Relaxed point defects in ZrTm2Ni2 (P-1)

Each is one defect in a periodic cell, named by the atoms that it adds and removes. Nearby atoms may have rearranged, and its site needn't be the most stable one. Unless it was free, the lattice is the bulk crystal's, which may come from another functional.

One interstitial H atom (HNi6Tm6Zr3), relaxed in r2SCAN with the lattice free:
16
Lattice="-2.2235 -6.4076 0.0147 -6.8332 0.052 0.0118 -13.6245 4.6209 -6.7774" pbc="T T T"
Zr -13.641 4.606 -6.769
Ni -17.914 3.784 -6.529
Ni -14.503 2.272 -5.864
Tm -16.958 1.066 -5.584
Zr -13.672 -0.129 -5.327
Tm -11.334 -2.206 -4.471
Tm -14.644 -3.19 -4.097
Ni -15.914 -0.779 -3.93
H -10.246 2.321 -3.375
Ni -6.8 -0.986 -2.804
Tm -8.07 1.425 -2.637
Tm -11.38 0.441 -2.264
Zr -9.043 -1.635 -1.408
Tm -5.756 -2.831 -1.151
Ni -8.212 -4.037 -0.871
Ni -4.801 -5.549 -0.206
